Relaxed structures from a DFT study of gaseous ZnEt2(NMe3); name: diethyl(trimethylamine)zinc

They can include metastable forms and fragments. An ion may have rearranged or come apart. Learned potentials proposed many of the starting structures.

The neutral form of ZnEt2(NMe3) (7 C, 19 H, 1 N and 1 Zn atoms, singlet), relaxed in ωB97X-D3(BJ):
28
pbc="F F F"
Zn -0.057 -0.57 -0.299
C 1.795 -1.845 -2.248
C 1.425 -0.495 -1.615
H 2.624 -1.769 -2.977
H 2.106 -2.581 -1.487
H 0.94 -2.292 -2.782
H 1.161 0.225 -2.414
H 2.32 -0.061 -1.129
C -1.625 -2.959 0.53
C -1.495 -1.444 0.75
H -2.436 -3.415 1.128
H -1.834 -3.2 -0.526
H -0.695 -3.491 0.793
H -1.331 -1.244 1.827
H -2.46 -0.955 0.516
C -1.4 1.929 1.015
N -0.063 1.561 0.549
C 0.423 2.517 -0.448
C 0.87 1.464 1.673
H -1.405 2.93 1.488
H -1.756 1.186 1.741
H -2.098 1.938 0.164
H 1.415 2.209 -0.803
H -0.26 2.53 -1.309
H 0.489 3.541 -0.031
H 0.506 0.712 2.389
H 1.858 1.147 1.304
H 0.982 2.431 2.2

The cation of ZnEt2(NMe3) (7 C, 19 H, 1 N and 1 Zn atoms, charge +1, doublet), relaxed in ωB97X-D3(BJ):
28
pbc="F F F"
Zn -0.196 0.393 -0.327
C -2.001 -1.093 1.577
C -1.443 -1.418 0.228
H -2.677 -1.914 1.89
H -1.228 -1.01 2.356
H -2.609 -0.175 1.567
H -2.121 -1.367 -0.632
H -0.672 -2.198 0.16
C -2.822 1.324 -1.358
C -1.44 1.796 -0.91
H -3.368 0.81 -0.55
H -3.446 2.178 -1.669
H -2.768 0.636 -2.216
H -0.92 2.332 -1.722
H -1.513 2.499 -0.062
C 1.889 -0.637 1.417
N 1.734 -0.106 0.043
C 2.534 1.137 -0.109
C 2.183 -1.115 -0.947
H 2.948 -0.863 1.624
H 1.537 0.108 2.146
H 1.303 -1.559 1.529
H 3.602 0.928 0.066
H 2.193 1.889 0.617
H 2.409 1.537 -1.125
H 1.588 -2.033 -0.841
H 3.246 -1.361 -0.787
H 2.06 -0.719 -1.965

The neutral form of ZnEt(NMe3) (5 C, 14 H, 1 N and 1 Zn atoms, doublet), relaxed in ωB97X-D3(BJ):
21
pbc="F F F"
Zn 1.037 -0.612 1.249
C 2.515 1.711 0.076
C 1.476 1.369 1.151
H 3.464 1.174 0.243
H 2.759 2.789 0.044
H 2.173 1.434 -0.937
H 1.845 1.683 2.143
H 0.544 1.942 0.981
C -1.916 -0.232 0.632
N -0.815 -0.861 -0.098
C -1.1 -2.272 -0.362
C -0.533 -0.141 -1.341
H -2.859 -0.259 0.053
H -1.662 0.816 0.85
H -2.074 -0.759 1.586
H -0.241 -2.733 -0.87
H -2 -2.391 -0.998
H -1.258 -2.8 0.589
H -0.3 0.909 -1.114
H -1.394 -0.176 -2.037
H 0.34 -0.591 -1.838

The cation of ZnEt(NMe3) (5 C, 14 H, 1 N and 1 Zn atoms, charge +1, singlet), relaxed in ωB97X-D3(BJ):
21
pbc="F F F"
Zn 0.73 0.277 0.031
C 2.091 1.983 1.973
C 2.291 1.223 0.654
H 1.309 2.755 1.895
H 3.023 2.495 2.261
H 1.82 1.312 2.803
H 2.59 1.906 -0.159
H 3.097 0.476 0.742
C -1.876 -0.752 0.485
N -0.871 -0.693 -0.611
C -0.476 -2.072 -1.009
C -1.441 0.028 -1.782
H -2.774 -1.29 0.143
H -2.163 0.267 0.782
H -1.453 -1.28 1.351
H 0.27 -2.028 -1.815
H -1.358 -2.626 -1.369
H -0.051 -2.602 -0.145
H -1.727 1.048 -1.488
H -2.334 -0.501 -2.151
H -0.696 0.075 -2.589

The anion of ZnEt(NMe3) (5 C, 14 H, 1 N and 1 Zn atoms, charge -1, singlet), relaxed in ωB97X-D3(BJ):
21
pbc="F F F"
Zn -1.761 -0.535 1.869
C -3.486 -1.341 -0.557
C -2.189 -0.571 -0.279
H -4.342 -0.897 -0.011
H -3.415 -2.388 -0.204
H -3.79 -1.391 -1.625
H -2.277 0.473 -0.648
H -1.345 -1.03 -0.835
C 2.699 1.092 1.037
N 2.057 0.681 -0.202
C 1.762 -0.747 -0.177
C 0.838 1.451 -0.427
H 2.946 2.166 0.991
H 3.639 0.531 1.174
H 2.058 0.92 1.928
H 2.7 -1.315 -0.057
H 1.293 -1.046 -1.127
H 1.07 -1.027 0.644
H 1.089 2.523 -0.506
H 0.092 1.318 0.382
H 0.363 1.134 -1.368
